Relaxed structures from a DFT study of these cases:
- the Al-H pair (Al on Ru's site and interstitial H) in Ru (P63/mmc); 96-site supercell
- Al on Ru's site in Ru (P63/mmc); 96-site supercell
- interstitial H in Ru (P63/mmc); 96-site supercell

They can include metastable forms, forms that only their symmetry keeps from distorting, and reference structures, such as a clean host or a free molecule. Many lattices were held, and may come from another functional. Learned potentials proposed many of the starting structures, and made any amorphous part.

A supercell with H in place of Ru (1 H and 95 Ru atoms), relaxed in r2SCAN:
96
Lattice="10.8325 0 0 -5.4162 9.3812 0 0 0 12.8055" pbc="T T T"
H 0 1.564 1.067
Ru 2.703 1.565 1.067
Ru 5.416 1.563 1.067
Ru 8.13 1.565 1.067
Ru -1.353 3.903 1.067
Ru 1.353 3.903 1.067
Ru 4.063 3.909 1.067
Ru 6.77 3.909 1.067
Ru -2.707 6.255 1.067
Ru 0 6.261 1.067
Ru 2.707 6.255 1.067
Ru 5.416 6.253 1.067
Ru -4.066 8.603 1.067
Ru -1.348 8.596 1.067
Ru 1.348 8.596 1.067
Ru 4.066 8.603 1.067
Ru 1.322 0.801 3.18
Ru 4.067 0.78 3.2
Ru 6.765 0.78 3.2
Ru 9.511 0.801 3.18
Ru 0 3.09 3.18
Ru 2.709 3.127 3.192
Ru 5.416 3.127 3.205
Ru 8.124 3.127 3.192
Ru -1.355 5.478 3.2
Ru 1.355 5.478 3.2
Ru 4.062 5.472 3.205
Ru 6.77 5.472 3.205
Ru -2.704 7.814 3.2
Ru 0 7.818 3.207
Ru 2.704 7.814 3.2
Ru 5.416 7.817 3.192
Ru 0 1.564 5.33
Ru 2.703 1.559 5.322
Ru 5.416 1.563 5.339
Ru 8.129 1.559 5.322
Ru -1.348 3.907 5.322
Ru 1.348 3.907 5.322
Ru 4.058 3.906 5.333
Ru 6.775 3.906 5.333
Ru -2.708 6.254 5.339
Ru 0 6.252 5.335
Ru 2.708 6.254 5.339
Ru 5.416 6.259 5.333
Ru -4.061 8.606 5.322
Ru -1.356 8.6 5.335
Ru 1.356 8.6 5.335
Ru 4.061 8.606 5.322
Ru 1.353 0.782 7.47
Ru 4.059 0.784 7.47
Ru 6.774 0.784 7.47
Ru 9.479 0.782 7.47
Ru 0 3.126 7.47
Ru 2.702 3.123 7.47
Ru 5.416 3.127 7.47
Ru 8.131 3.123 7.47
Ru -1.354 5.468 7.47
Ru 1.354 5.468 7.47
Ru 4.062 5.472 7.47
Ru 6.77 5.472 7.47
Ru -2.712 7.82 7.47
Ru 0 7.818 7.47
Ru 2.712 7.82 7.47
Ru 5.416 7.825 7.47
Ru 0 1.564 9.61
Ru 2.703 1.559 9.617
Ru 5.416 1.563 9.601
Ru 8.129 1.559 9.617
Ru -1.348 3.907 9.617
Ru 1.348 3.907 9.617
Ru 4.058 3.906 9.606
Ru 6.775 3.906 9.606
Ru -2.708 6.254 9.601
Ru 0 6.252 9.605
Ru 2.708 6.254 9.601
Ru 5.416 6.259 9.606
Ru -4.061 8.606 9.617
Ru -1.356 8.6 9.605
Ru 1.356 8.6 9.605
Ru 4.061 8.606 9.617
Ru 4.067 0.78 11.739
Ru 6.765 0.78 11.739
Ru 2.709 3.127 11.747
Ru 5.416 3.127 11.735
Ru 8.124 3.127 11.747
Ru -1.355 5.478 11.739
Ru 1.355 5.478 11.739
Ru 4.062 5.472 11.735
Ru 6.77 5.472 11.735
Ru -2.704 7.814 11.739
Ru 0 7.818 11.733
Ru 2.704 7.814 11.739
Ru 5.416 7.817 11.747
Ru 1.322 0.801 11.759
Ru 9.511 0.801 11.759
Ru 0 3.09 11.759

A supercell with H in place of Ru (1 H and 95 Ru atoms), relaxed in r2SCAN:
96
Lattice="10.8325 0 0 -5.4162 9.3812 0 0 0 12.8055" pbc="T T T"
Ru 2.713 1.563 1.059
Ru 5.416 1.561 1.068
Ru 8.119 1.563 1.059
Ru -1.356 3.913 1.059
Ru 1.356 3.913 1.059
Ru 4.063 3.909 1.066
Ru 6.77 3.909 1.066
Ru -2.706 6.255 1.068
Ru 0 6.258 1.068
Ru 2.706 6.255 1.068
Ru 5.416 6.254 1.066
Ru -4.059 8.595 1.059
Ru -1.351 8.597 1.068
Ru 1.351 8.597 1.068
Ru 4.059 8.595 1.059
H 0 1.564 2.227
Ru 1.361 0.778 3.193
Ru 4.06 0.782 3.201
Ru 6.772 0.782 3.201
Ru 9.472 0.778 3.193
Ru 0 3.135 3.193
Ru 2.706 3.126 3.189
Ru 5.416 3.127 3.205
Ru 8.127 3.126 3.189
Ru -1.354 5.47 3.201
Ru 1.354 5.47 3.201
Ru 4.062 5.473 3.205
Ru 6.771 5.473 3.205
Ru -2.71 7.819 3.201
Ru 0 7.818 3.207
Ru 2.71 7.819 3.201
Ru 5.416 7.82 3.189
Ru 0 1.564 5.322
Ru 2.709 1.563 5.334
Ru 5.416 1.563 5.338
Ru 8.123 1.563 5.334
Ru -1.354 3.91 5.334
Ru 1.354 3.91 5.334
Ru 4.058 3.906 5.333
Ru 6.775 3.906 5.333
Ru -2.708 6.254 5.338
Ru 0 6.252 5.336
Ru 2.708 6.254 5.338
Ru 5.416 6.259 5.333
Ru -4.061 8.599 5.334
Ru -1.356 8.601 5.336
Ru 1.356 8.601 5.336
Ru 4.061 8.599 5.334
Ru 1.353 0.782 7.468
Ru 4.061 0.783 7.471
Ru 6.772 0.783 7.471
Ru 9.479 0.782 7.468
Ru 0 3.126 7.468
Ru 2.704 3.124 7.473
Ru 5.416 3.127 7.469
Ru 8.129 3.124 7.473
Ru -1.354 5.47 7.471
Ru 1.354 5.47 7.471
Ru 4.062 5.472 7.469
Ru 6.77 5.472 7.469
Ru -2.71 7.818 7.471
Ru 0 7.818 7.471
Ru 2.71 7.818 7.471
Ru 5.416 7.823 7.473
Ru 0 1.564 9.608
Ru 2.704 1.56 9.614
Ru 5.416 1.565 9.601
Ru 8.129 1.56 9.614
Ru -1.348 3.907 9.614
Ru 1.348 3.907 9.614
Ru 4.059 3.907 9.606
Ru 6.774 3.907 9.606
Ru -2.709 6.254 9.601
Ru 0 6.253 9.605
Ru 2.709 6.254 9.601
Ru 5.416 6.258 9.606
Ru -4.061 8.605 9.614
Ru -1.355 8.6 9.605
Ru 1.355 8.6 9.605
Ru 4.061 8.605 9.614
Ru 4.067 0.78 11.738
Ru 6.765 0.78 11.738
Ru 2.704 3.125 11.75
Ru 5.416 3.127 11.734
Ru 8.128 3.125 11.75
Ru -1.355 5.478 11.738
Ru 1.355 5.478 11.738
Ru 4.062 5.472 11.734
Ru 6.77 5.472 11.734
Ru -2.704 7.814 11.738
Ru 0 7.818 11.735
Ru 2.704 7.814 11.738
Ru 5.416 7.822 11.75
Ru 1.325 0.799 11.751
Ru 9.508 0.799 11.751
Ru 0 3.093 11.751

A supercell with H in place of Ru (1 H and 95 Ru atoms), relaxed in r2SCAN:
96
Lattice="10.8325 0 0 -5.4162 9.3812 0 0 0 12.8055" pbc="T T T"
H 0 0.382 0.311
Ru 2.714 1.567 1.07
Ru 5.416 1.561 1.067
Ru 8.118 1.567 1.07
Ru -1.347 3.902 1.068
Ru 1.347 3.902 1.068
Ru 4.062 3.909 1.067
Ru 6.77 3.909 1.067
Ru -2.706 6.249 1.066
Ru 2.706 6.249 1.066
Ru 0 6.259 1.067
Ru 5.416 6.253 1.069
Ru -4.058 8.601 1.078
Ru -1.351 8.598 1.067
Ru 1.351 8.598 1.067
Ru 4.058 8.601 1.078
Ru 1.331 0.803 3.2
Ru 4.066 0.781 3.202
Ru 6.766 0.781 3.202
Ru 9.502 0.803 3.2
Ru 0 3.091 3.19
Ru 2.703 3.126 3.189
Ru 5.416 3.127 3.206
Ru 8.129 3.126 3.189
Ru -1.354 5.476 3.2
Ru 1.354 5.476 3.2
Ru 4.063 5.472 3.205
Ru 6.77 5.472 3.205
Ru -2.705 7.813 3.2
Ru 0 7.819 3.205
Ru 2.705 7.813 3.2
Ru 5.416 7.82 3.194
Ru 0 1.564 5.332
Ru 2.705 1.561 5.326
Ru 5.416 1.564 5.339
Ru 8.128 1.561 5.326
Ru -1.349 3.908 5.325
Ru 1.349 3.908 5.325
Ru 4.058 3.907 5.334
Ru 6.774 3.907 5.334
Ru -2.708 6.254 5.338
Ru 0 6.254 5.333
Ru 2.708 6.254 5.338
Ru 5.416 6.259 5.335
Ru -4.06 8.605 5.327
Ru -1.355 8.6 5.335
Ru 1.355 8.6 5.335
Ru 4.06 8.605 5.327
Ru 1.354 0.783 7.472
Ru 4.061 0.783 7.47
Ru 6.772 0.783 7.47
Ru 9.478 0.783 7.472
Ru 0 3.127 7.47
Ru 2.703 3.125 7.468
Ru 5.416 3.127 7.471
Ru 8.13 3.125 7.468
Ru -1.354 5.47 7.469
Ru 1.354 5.47 7.469
Ru 4.062 5.473 7.471
Ru 6.77 5.473 7.471
Ru -2.71 7.819 7.47
Ru 0 7.818 7.47
Ru 2.71 7.819 7.47
Ru 5.416 7.824 7.468
Ru 0 1.567 9.612
Ru 2.707 1.562 9.611
Ru 5.416 1.563 9.601
Ru 8.126 1.562 9.611
Ru -1.351 3.908 9.613
Ru 1.351 3.908 9.613
Ru 4.058 3.907 9.607
Ru 6.775 3.907 9.607
Ru -2.708 6.253 9.6
Ru 0 6.253 9.605
Ru 2.708 6.253 9.6
Ru 5.416 6.258 9.605
Ru -4.06 8.602 9.609
Ru -1.355 8.6 9.605
Ru 1.355 8.6 9.605
Ru 4.06 8.602 9.609
Ru 1.338 0.803 11.743
Ru 4.065 0.781 11.738
Ru 6.768 0.781 11.738
Ru 9.494 0.803 11.743
Ru 0 3.108 11.744
Ru 5.416 3.126 11.735
Ru -1.354 5.475 11.74
Ru 1.354 5.475 11.74
Ru 4.063 5.471 11.736
Ru 6.77 5.471 11.736
Ru -2.704 7.813 11.738
Ru 0 7.819 11.735
Ru 2.704 7.813 11.738
Ru 5.416 7.803 11.735
Ru 2.702 3.124 11.751
Ru 8.13 3.124 11.751

A supercell with interstitial H (1 H and 96 Ru atoms), relaxed in r2SCAN:
97
Lattice="10.8325 0 0 -5.4162 9.3812 0 0 0 12.8055" pbc="T T T"
Ru 5.388 1.547 1.045
Ru 8.153 1.547 1.045
Ru 6.77 3.942 1.045
Ru -0.001 1.563 1.066
Ru 2.709 1.563 1.066
Ru -1.346 3.913 1.063
Ru 1.354 3.908 1.068
Ru 4.054 3.913 1.063
Ru -2.709 6.254 1.066
Ru -0.001 6.255 1.068
Ru 2.709 6.255 1.068
Ru 5.418 6.254 1.066
Ru -4.062 8.599 1.067
Ru -1.354 8.601 1.066
Ru 1.354 8.59 1.063
Ru 4.063 8.601 1.066
H 6.77 2.345 2.134
Ru 6.77 0.749 3.224
Ru 1.354 0.783 3.2
Ru 4.054 0.777 3.206
Ru 9.486 0.777 3.206
Ru -0.001 3.128 3.202
Ru 2.709 3.128 3.202
Ru 5.388 3.144 3.224
Ru 8.153 3.144 3.224
Ru -1.354 5.471 3.202
Ru 1.354 5.472 3.202
Ru 4.062 5.471 3.202
Ru 6.77 5.481 3.206
Ru -2.707 7.817 3.2
Ru 0.001 7.818 3.202
Ru 2.707 7.818 3.202
Ru 5.415 7.817 3.2
Ru 0.001 1.563 5.337
Ru 2.707 1.563 5.337
Ru 5.412 1.561 5.341
Ru 8.129 1.561 5.341
Ru -1.351 3.911 5.341
Ru 1.354 3.908 5.336
Ru 4.059 3.911 5.341
Ru 6.77 3.914 5.341
Ru -2.708 6.256 5.337
Ru 0 6.254 5.336
Ru 2.709 6.254 5.336
Ru 5.416 6.256 5.337
Ru -4.062 8.599 5.335
Ru -1.355 8.599 5.337
Ru 1.354 8.595 5.341
Ru 4.063 8.599 5.337
Ru 1.354 0.781 7.47
Ru 4.061 0.781 7.47
Ru 6.77 0.78 7.471
Ru 9.479 0.781 7.47
Ru 0.001 3.127 7.47
Ru 2.708 3.127 7.47
Ru 5.415 3.128 7.471
Ru 8.125 3.128 7.471
Ru -1.354 5.473 7.47
Ru 1.354 5.472 7.469
Ru 4.062 5.473 7.47
Ru 6.77 5.473 7.47
Ru -2.708 7.818 7.47
Ru 0 7.817 7.47
Ru 2.708 7.817 7.47
Ru 5.417 7.818 7.47
Ru 0.001 1.563 9.604
Ru 2.708 1.563 9.604
Ru 5.415 1.563 9.603
Ru 8.125 1.563 9.603
Ru -1.353 3.909 9.604
Ru 1.354 3.909 9.604
Ru 4.061 3.909 9.604
Ru 6.77 3.91 9.603
Ru -2.708 6.255 9.604
Ru 0 6.254 9.604
Ru 2.708 6.254 9.604
Ru 5.416 6.255 9.604
Ru -4.062 8.599 9.605
Ru -1.354 8.599 9.604
Ru 1.354 8.599 9.604
Ru 4.063 8.599 9.604
Ru 1.354 0.782 11.738
Ru 4.059 0.78 11.733
Ru 6.77 0.776 11.733
Ru 9.482 0.78 11.733
Ru 0.001 3.128 11.737
Ru 2.707 3.128 11.737
Ru 5.412 3.13 11.733
Ru 8.129 3.13 11.733
Ru -1.353 5.473 11.737
Ru 1.354 5.472 11.739
Ru 4.061 5.473 11.737
Ru 6.77 5.476 11.733
Ru -2.708 7.817 11.738
Ru 0 7.816 11.737
Ru 2.708 7.816 11.737
Ru 5.416 7.817 11.738

A supercell with interstitial H (1 H and 96 Ru atoms), relaxed in r2SCAN:
97
Lattice="10.8325 0 0 -5.4162 9.3812 0 0 0 12.8055" pbc="T T T"
Ru 0 1.564 1.069
Ru 2.708 1.564 1.069
Ru 5.419 1.564 1.065
Ru 8.122 1.564 1.065
Ru -1.356 3.91 1.065
Ru 1.354 3.91 1.067
Ru 4.064 3.91 1.065
Ru 6.77 3.909 1.066
Ru -2.708 6.252 1.065
Ru 0.001 6.254 1.067
Ru 2.708 6.254 1.067
Ru 5.416 6.252 1.065
Ru -4.062 8.599 1.069
Ru -1.353 8.599 1.067
Ru 1.354 8.599 1.067
Ru 4.061 8.599 1.067
Ru 1.354 0.782 3.204
Ru 4.072 0.78 3.189
Ru 6.77 0.782 3.2
Ru 9.468 0.78 3.189
Ru -0.003 3.137 3.189
Ru 2.711 3.137 3.189
Ru 5.417 3.128 3.199
Ru 8.123 3.128 3.199
Ru -1.354 5.472 3.2
Ru 1.354 5.472 3.2
Ru 4.062 5.472 3.2
Ru 6.77 5.471 3.199
Ru -2.701 7.81 3.189
Ru 0 7.818 3.2
Ru 2.708 7.818 3.2
Ru 5.409 7.81 3.189
Ru -0.081 1.61 5.304
Ru 2.789 1.61 5.304
Ru 5.419 1.559 5.336
Ru 8.121 1.559 5.336
Ru -1.352 3.914 5.336
Ru 1.354 3.909 5.334
Ru 4.06 3.914 5.336
Ru 6.77 3.909 5.337
Ru -2.703 6.254 5.336
Ru 0 6.254 5.335
Ru 2.709 6.254 5.335
Ru 5.411 6.254 5.336
Ru -4.062 8.506 5.304
Ru -1.354 8.599 5.334
Ru 1.354 8.6 5.335
Ru 4.062 8.599 5.334
H 1.354 0.782 5.82
Ru 4.069 0.783 7.478
Ru 6.77 0.782 7.471
Ru 9.472 0.783 7.478
Ru -0.004 3.132 7.478
Ru 2.712 3.132 7.478
Ru 5.415 3.126 7.471
Ru 8.125 3.126 7.471
Ru -1.354 5.472 7.471
Ru 1.354 5.472 7.469
Ru 4.062 5.472 7.471
Ru 6.77 5.474 7.471
Ru -2.706 7.812 7.478
Ru -0.001 7.818 7.469
Ru 2.709 7.818 7.469
Ru 5.414 7.812 7.478
Ru 1.354 0.782 7.558
Ru -0.01 1.569 9.616
Ru 2.718 1.569 9.616
Ru 5.418 1.563 9.606
Ru 8.123 1.563 9.606
Ru -1.354 3.91 9.606
Ru 1.354 3.911 9.607
Ru 4.063 3.91 9.606
Ru 6.77 3.909 9.603
Ru -2.707 6.253 9.606
Ru 0.001 6.255 9.602
Ru 2.707 6.255 9.602
Ru 5.415 6.253 9.606
Ru -4.062 8.588 9.616
Ru -1.352 8.598 9.607
Ru 1.354 8.599 9.602
Ru 4.06 8.598 9.607
Ru 1.354 0.782 11.745
Ru 4.064 0.782 11.739
Ru 6.77 0.781 11.738
Ru 9.476 0.782 11.739
Ru -0.001 3.129 11.739
Ru 2.71 3.129 11.739
Ru 5.417 3.127 11.737
Ru 8.124 3.127 11.737
Ru -1.353 5.473 11.738
Ru 1.354 5.474 11.739
Ru 4.061 5.473 11.738
Ru 6.77 5.472 11.737
Ru -2.707 7.816 11.739
Ru 0.001 7.817 11.739
Ru 2.707 7.817 11.739
Ru 5.416 7.816 11.739

A supercell with Al in place of Ru and interstitial H (1 Al, 1 H and 95 Ru atoms), relaxed in r2SCAN:
97
Lattice="10.8325 0 0 -5.4162 9.3812 0 0 0 12.8055" pbc="T T T"
Al 0 1.637 1.106
Ru 2.731 1.577 1.073
Ru 5.416 1.56 1.067
Ru 8.101 1.577 1.073
Ru -1.375 3.929 1.068
Ru 1.375 3.929 1.068
Ru 4.056 3.906 1.067
Ru 6.776 3.906 1.067
Ru -2.704 6.257 1.068
Ru 0 6.252 1.068
Ru 2.704 6.257 1.068
Ru 5.416 6.252 1.072
Ru -4.041 8.566 1.084
Ru -1.358 8.603 1.067
Ru 1.358 8.603 1.067
Ru 4.041 8.566 1.084
Ru 1.356 0.784 3.226
Ru 4.062 0.785 3.205
Ru 6.77 0.785 3.205
Ru 9.476 0.784 3.226
Ru 0 3.143 3.239
Ru 2.707 3.13 3.202
Ru 5.416 3.128 3.203
Ru 8.125 3.13 3.202
Ru -1.355 5.474 3.206
Ru 1.356 5.474 3.206
Ru 4.062 5.472 3.204
Ru 6.771 5.472 3.204
Ru -2.708 7.819 3.206
Ru 0 7.821 3.201
Ru 2.708 7.819 3.206
Ru 5.416 7.817 3.206
Ru 0 1.565 5.324
Ru 2.714 1.567 5.339
Ru 5.416 1.564 5.339
Ru 8.119 1.567 5.339
Ru -1.361 3.915 5.344
Ru 1.361 3.915 5.344
Ru 4.06 3.907 5.335
Ru 6.773 3.907 5.335
Ru -2.708 6.255 5.339
Ru 0 6.256 5.334
Ru 2.708 6.255 5.339
Ru 5.416 6.257 5.333
Ru -4.061 8.594 5.341
Ru -1.353 8.6 5.334
Ru 1.353 8.6 5.334
Ru 4.061 8.594 5.341
Ru 1.354 0.781 7.469
Ru 4.064 0.781 7.469
Ru 6.768 0.781 7.469
Ru 9.478 0.781 7.469
Ru 0 3.127 7.471
Ru 2.706 3.125 7.469
Ru 5.416 3.126 7.471
Ru 8.126 3.125 7.469
Ru -1.354 5.474 7.471
Ru 1.355 5.474 7.471
Ru 4.062 5.47 7.469
Ru 6.77 5.47 7.469
Ru -2.706 7.815 7.469
Ru 0 7.817 7.47
Ru 2.706 7.815 7.469
Ru 5.416 7.819 7.467
Ru 0 1.567 9.61
Ru 2.715 1.566 9.596
Ru 5.416 1.561 9.601
Ru 8.118 1.566 9.596
Ru -1.36 3.911 9.6
Ru 1.36 3.911 9.6
Ru 4.058 3.905 9.606
Ru 6.774 3.905 9.606
Ru 5.416 6.249 9.595
Ru -2.708 6.252 9.599
Ru 0 6.253 9.607
Ru 2.708 6.252 9.599
Ru -4.058 8.59 9.595
Ru -1.353 8.598 9.605
Ru 1.353 8.598 9.605
Ru 4.058 8.59 9.595
Ru 1.377 0.797 11.706
Ru 4.061 0.783 11.737
Ru 6.772 0.783 11.737
Ru 9.456 0.797 11.706
Ru 0 3.137 11.715
Ru 2.706 3.123 11.739
Ru 5.416 3.126 11.737
Ru 8.126 3.123 11.739
Ru -1.356 5.472 11.736
Ru 1.356 5.472 11.736
Ru 4.063 5.471 11.736
Ru 6.769 5.471 11.736
Ru -2.702 7.813 11.733
Ru 0 7.819 11.739
Ru 2.702 7.813 11.733
Ru 5.416 7.776 11.71
H 5.416 9.367 12.754

A supercell with Al in place of Ru and interstitial H (1 Al, 1 H and 95 Ru atoms), relaxed in r2SCAN:
97
Lattice="10.8325 0 0 -5.4162 9.3812 0 0 0 12.8055" pbc="T T T"
Ru -1.399 3.905 1.045
Ru 1.399 3.905 1.045
Ru 0 6.281 1.045
Al 0 1.564 1.065
Ru 2.73 1.573 1.066
Ru 5.416 1.56 1.067
Ru 8.102 1.573 1.066
Ru 4.058 3.906 1.067
Ru 6.775 3.906 1.067
Ru -2.714 6.262 1.063
Ru 2.714 6.262 1.063
Ru 5.416 6.26 1.068
Ru -4.059 8.581 1.068
Ru -1.356 8.601 1.067
Ru 1.356 8.601 1.067
Ru 4.059 8.581 1.068
H 0 4.67 2.118
Ru 1.356 0.781 3.226
Ru 4.062 0.782 3.203
Ru 6.771 0.782 3.203
Ru 9.476 0.781 3.226
Ru 0 3.098 3.243
Ru 2.715 3.121 3.204
Ru 5.416 3.127 3.203
Ru 8.117 3.121 3.204
Ru -1.382 5.487 3.225
Ru 1.382 5.487 3.225
Ru 4.061 5.473 3.204
Ru 6.771 5.473 3.204
Ru -2.71 7.816 3.204
Ru 0 7.824 3.205
Ru 2.71 7.816 3.204
Ru 5.416 7.818 3.201
Ru 0 1.558 5.33
Ru 2.714 1.564 5.34
Ru 5.416 1.562 5.339
Ru 8.118 1.564 5.34
Ru -1.363 3.908 5.345
Ru 1.363 3.908 5.345
Ru 4.06 3.905 5.336
Ru 6.772 3.905 5.336
Ru -2.711 6.255 5.344
Ru 0 6.258 5.34
Ru 2.711 6.255 5.344
Ru 5.416 6.256 5.334
Ru -4.061 8.593 5.34
Ru -1.354 8.599 5.334
Ru 1.354 8.599 5.334
Ru 4.061 8.593 5.34
Ru 1.354 0.78 7.47
Ru 4.064 0.78 7.47
Ru 6.768 0.78 7.47
Ru 9.478 0.78 7.47
Ru 0 3.125 7.47
Ru 2.707 3.124 7.47
Ru 5.416 3.126 7.471
Ru 8.126 3.124 7.47
Ru -1.356 5.474 7.471
Ru 1.356 5.474 7.471
Ru 4.063 5.472 7.47
Ru 6.77 5.472 7.47
Ru -2.707 7.815 7.47
Ru 0 7.817 7.47
Ru 2.707 7.815 7.47
Ru 5.416 7.82 7.47
Ru 0 1.563 9.614
Ru 2.714 1.566 9.599
Ru 5.416 1.564 9.601
Ru 8.119 1.566 9.599
Ru -1.36 3.912 9.599
Ru 1.36 3.912 9.599
Ru 4.06 3.907 9.605
Ru 6.773 3.907 9.605
Ru -2.709 6.255 9.601
Ru 0 6.256 9.605
Ru 2.709 6.255 9.601
Ru 5.416 6.258 9.605
Ru -4.062 8.594 9.6
Ru -1.354 8.6 9.607
Ru 1.354 8.6 9.607
Ru 4.062 8.594 9.6
Ru 1.356 0.781 11.714
Ru 4.062 0.784 11.736
Ru 6.771 0.784 11.736
Ru 9.477 0.781 11.714
Ru 0 3.127 11.708
Ru 2.711 3.125 11.734
Ru 5.416 3.128 11.736
Ru 8.121 3.125 11.734
Ru -1.359 5.475 11.73
Ru 1.36 5.475 11.73
Ru 4.063 5.475 11.736
Ru 6.769 5.475 11.736
Ru -2.711 7.82 11.736
Ru 0 7.821 11.734
Ru 2.711 7.82 11.736
Ru 5.416 7.82 11.74

A supercell with Al in place of Ru and interstitial H (1 Al, 1 H and 95 Ru atoms), relaxed in r2SCAN:
97
Lattice="10.8325 0 0 -5.4162 9.3812 0 0 0 12.8055" pbc="T T T"
Ru 5.388 1.544 1.045
Ru 8.139 1.556 1.044
Ru 6.775 3.94 1.044
Al 0.005 1.566 1.067
Ru 2.728 1.571 1.067
Ru -1.364 3.926 1.062
Ru 1.37 3.921 1.068
Ru 4.049 3.91 1.064
Ru -2.707 6.256 1.066
Ru -0.001 6.251 1.067
Ru 2.705 6.257 1.068
Ru 5.417 6.26 1.067
Ru -4.061 8.578 1.067
Ru -1.359 8.604 1.066
Ru 1.356 8.592 1.062
Ru 4.06 8.579 1.066
H 6.772 2.356 2.131
Ru 1.355 0.781 3.225
Ru 4.054 0.778 3.208
Ru 6.77 0.75 3.225
Ru 9.486 0.775 3.228
Ru -0.004 3.129 3.224
Ru 2.708 3.128 3.203
Ru 5.386 3.142 3.226
Ru 8.155 3.143 3.223
Ru -1.357 5.47 3.204
Ru 1.353 5.471 3.204
Ru 4.06 5.471 3.204
Ru 6.769 5.481 3.208
Ru -2.709 7.816 3.203
Ru 0.001 7.819 3.202
Ru 2.707 7.817 3.204
Ru 5.415 7.818 3.2
Ru 0.001 1.562 5.327
Ru 2.713 1.565 5.341
Ru 5.412 1.56 5.345
Ru 8.124 1.562 5.344
Ru -1.356 3.913 5.344
Ru 1.357 3.911 5.34
Ru 4.055 3.909 5.341
Ru 6.773 3.912 5.34
Ru -2.709 6.255 5.34
Ru -0.001 6.254 5.333
Ru 2.708 6.254 5.339
Ru 5.415 6.258 5.336
Ru -4.062 8.593 5.339
Ru -1.355 8.598 5.335
Ru 1.353 8.595 5.339
Ru 4.062 8.592 5.34
Ru 1.355 0.781 7.471
Ru 4.064 0.781 7.47
Ru 6.769 0.78 7.47
Ru 9.48 0.781 7.469
Ru 0.001 3.127 7.47
Ru 2.705 3.125 7.471
Ru 5.415 3.127 7.471
Ru 8.128 3.126 7.471
Ru -1.354 5.474 7.469
Ru 1.355 5.474 7.469
Ru 4.062 5.472 7.47
Ru 6.771 5.473 7.47
Ru -2.707 7.816 7.47
Ru 0 7.817 7.47
Ru 2.707 7.815 7.47
Ru 5.417 7.82 7.471
Ru 0.002 1.564 9.614
Ru 2.715 1.566 9.601
Ru 5.417 1.563 9.6
Ru 8.122 1.565 9.599
Ru -1.358 3.913 9.599
Ru 1.359 3.913 9.599
Ru 4.059 3.908 9.606
Ru 6.774 3.909 9.604
Ru -2.707 6.255 9.6
Ru 0.001 6.254 9.605
Ru 2.708 6.254 9.6
Ru 5.417 6.258 9.605
Ru -4.06 8.594 9.601
Ru -1.354 8.599 9.606
Ru 1.355 8.599 9.606
Ru 4.063 8.593 9.599
Ru 1.356 0.782 11.714
Ru 4.06 0.782 11.731
Ru 6.772 0.778 11.73
Ru 9.481 0.781 11.71
Ru 0.002 3.13 11.714
Ru 2.707 3.128 11.738
Ru 5.412 3.13 11.732
Ru 8.13 3.129 11.734
Ru -1.354 5.473 11.734
Ru 1.355 5.472 11.737
Ru 4.061 5.474 11.736
Ru 6.771 5.477 11.731
Ru -2.709 7.818 11.736
Ru 0.001 7.817 11.737
Ru 2.71 7.817 11.735
Ru 5.416 7.819 11.739

A supercell with Al in place of Ru and interstitial H (1 Al, 1 H and 95 Ru atoms), relaxed in r2SCAN:
97
Lattice="10.8325 0 0 -5.4162 9.3812 0 0 0 12.8055" pbc="T T T"
Al 0.001 1.564 1.069
Ru 2.731 1.569 1.062
Ru 5.418 1.558 1.065
Ru 8.104 1.571 1.065
Ru -1.377 3.924 1.06
Ru 1.37 3.926 1.062
Ru 4.061 3.908 1.06
Ru 6.774 3.905 1.068
Ru -2.705 6.256 1.068
Ru -0.001 6.251 1.066
Ru 2.704 6.258 1.065
Ru 5.415 6.26 1.068
Ru -4.061 8.572 1.06
Ru -1.357 8.6 1.066
Ru 1.357 8.601 1.066
Ru 4.058 8.578 1.065
Ru 1.354 0.742 3.201
Ru 4.07 0.778 3.2
Ru 6.769 0.783 3.203
Ru 9.469 0.776 3.22
Ru -0.034 3.146 3.201
Ru 2.737 3.144 3.178
Ru 5.413 3.127 3.203
Ru 8.125 3.128 3.199
Ru -1.357 5.47 3.204
Ru 1.355 5.481 3.2
Ru 4.061 5.47 3.203
Ru 6.769 5.472 3.204
Ru -2.712 7.816 3.204
Ru -0.001 7.817 3.201
Ru 2.709 7.816 3.203
Ru 5.417 7.818 3.199
H 1.352 2.344 4.246
Ru -0.028 1.548 5.346
Ru 5.415 1.563 5.34
Ru 8.12 1.565 5.338
Ru -1.367 3.917 5.344
Ru 4.066 3.911 5.341
Ru 6.773 3.906 5.334
Ru -2.707 6.255 5.34
Ru 0.001 6.254 5.334
Ru 2.707 6.254 5.34
Ru 5.415 6.258 5.334
Ru -4.062 8.585 5.344
Ru -1.354 8.6 5.334
Ru 1.354 8.599 5.333
Ru 4.061 8.595 5.338
Ru 2.74 1.552 5.361
Ru 1.36 3.942 5.361
Ru 1.354 0.777 7.476
Ru 4.068 0.78 7.474
Ru 6.769 0.783 7.468
Ru 9.476 0.781 7.474
Ru -0.004 3.129 7.476
Ru 2.711 3.128 7.479
Ru 5.418 3.128 7.472
Ru 8.127 3.126 7.471
Ru -1.355 5.475 7.472
Ru 1.355 5.478 7.474
Ru 4.064 5.473 7.472
Ru 6.771 5.473 7.47
Ru -2.706 7.815 7.472
Ru 0 7.818 7.47
Ru 2.708 7.816 7.468
Ru 5.417 7.82 7.471
Ru -0.001 1.563 9.617
Ru 2.716 1.566 9.601
Ru 5.417 1.563 9.6
Ru 8.12 1.566 9.6
Ru -1.359 3.914 9.6
Ru 1.36 3.914 9.601
Ru 4.061 3.908 9.606
Ru 6.775 3.908 9.607
Ru -2.708 6.254 9.602
Ru 0.001 6.255 9.606
Ru 2.709 6.255 9.6
Ru 5.417 6.258 9.607
Ru -4.06 8.593 9.6
Ru -1.353 8.6 9.606
Ru 1.355 8.6 9.604
Ru 4.062 8.594 9.6
Ru 1.356 0.78 11.715
Ru 4.063 0.783 11.737
Ru 6.771 0.783 11.734
Ru 9.477 0.781 11.716
Ru 0 3.129 11.715
Ru 2.708 3.127 11.739
Ru 5.417 3.126 11.737
Ru 8.125 3.127 11.739
Ru -1.356 5.472 11.736
Ru 1.356 5.472 11.737
Ru 4.062 5.474 11.737
Ru 6.771 5.473 11.738
Ru -2.709 7.816 11.736
Ru 0.001 7.818 11.737
Ru 2.71 7.818 11.734
Ru 5.416 7.818 11.739
